Relaxed point defects in CoCu2Pt3 (P4/mmm)

Each is one defect in a periodic cell, named by the atoms that it adds and removes. Nearby atoms may have rearranged, and its site needn't be the most stable one. Unless it was free, the lattice is the bulk crystal's, which may come from another functional.

One Co vacancy (Co11Cu24Pt36, net moment 32.2 μB), relaxed in r2SCAN:
71
Lattice="5.4653 -8.198 0 5.4653 8.198 0 8.198 2.7327 10.8" pbc="T T T"
Co 5.465 -5.449 0.001
Co 5.465 -2.734 -0.001
Co 8.201 -2.747 0
Co 2.746 0 -0.001
Co 5.465 0 0
Co 8.185 0 0.001
Co 2.73 2.747 0
Co 5.466 2.734 0.001
Co 8.201 2.747 0.004
Co 5.466 5.449 -0.001
Pt 6.813 -6.851 1.729
Pt 9.584 -1.351 1.728
Pt 9.584 1.346 1.729
Pt 6.812 6.85 1.726
Pt 6.832 -4.099 1.788
Pt 4.095 -1.365 1.778
Pt 6.835 -1.368 1.778
Pt 4.095 1.364 1.781
Pt 6.835 1.363 1.782
Pt 4.099 4.1 1.788
Pt 6.831 4.101 1.789
Pt 9.565 4.101 1.789
Cu 8.182 -5.485 3.602
Cu 5.467 -2.717 3.612
Cu 8.213 -2.71 3.607
Cu 10.93 -2.699 3.602
Cu 5.463 -0.007 3.615
Cu 8.225 -0.013 3.601
Cu 10.933 -0.005 3.599
Cu 5.462 2.725 3.604
Cu 8.215 2.713 3.589
Cu 10.934 2.706 3.594
Cu 8.181 5.499 3.602
Cu 8.171 8.197 3.605
Pt 9.567 -4.102 5.387
Pt 6.835 -1.364 5.413
Pt 9.569 -1.365 5.427
Pt 12.292 -1.363 5.428
Pt 4.099 1.366 5.4
Pt 6.839 1.366 5.385
Pt 9.564 1.366 5.4
Pt 12.289 1.367 5.415
Pt 6.837 4.096 5.372
Pt 9.56 4.097 5.373
Pt 12.294 4.097 5.387
Pt 9.561 6.835 5.413
Cu 10.958 -5.464 7.195
Cu 10.947 -2.767 7.198
Cu 8.195 0.027 7.206
Cu 10.914 0.02 7.211
Cu 13.667 0.008 7.196
Cu 8.196 2.738 7.201
Cu 10.903 2.745 7.199
Cu 13.666 2.739 7.186
Cu 8.199 5.432 7.198
Cu 10.915 5.443 7.193
Cu 13.662 5.45 7.188
Cu 10.947 8.218 7.198
Pt 9.563 -1.368 9.011
Pt 12.298 -1.368 9.011
Pt 15.03 -1.367 9.012
Pt 12.294 1.37 9.018
Pt 15.034 1.368 9.019
Pt 12.294 4.1 9.022
Pt 15.034 4.098 9.022
Pt 12.297 6.831 9.012
Pt 12.317 -4.118 9.074
Pt 9.545 1.386 9.071
Pt 9.545 4.083 9.072
Pt 12.316 9.583 9.071
Co 10.928 -0.014 10.796
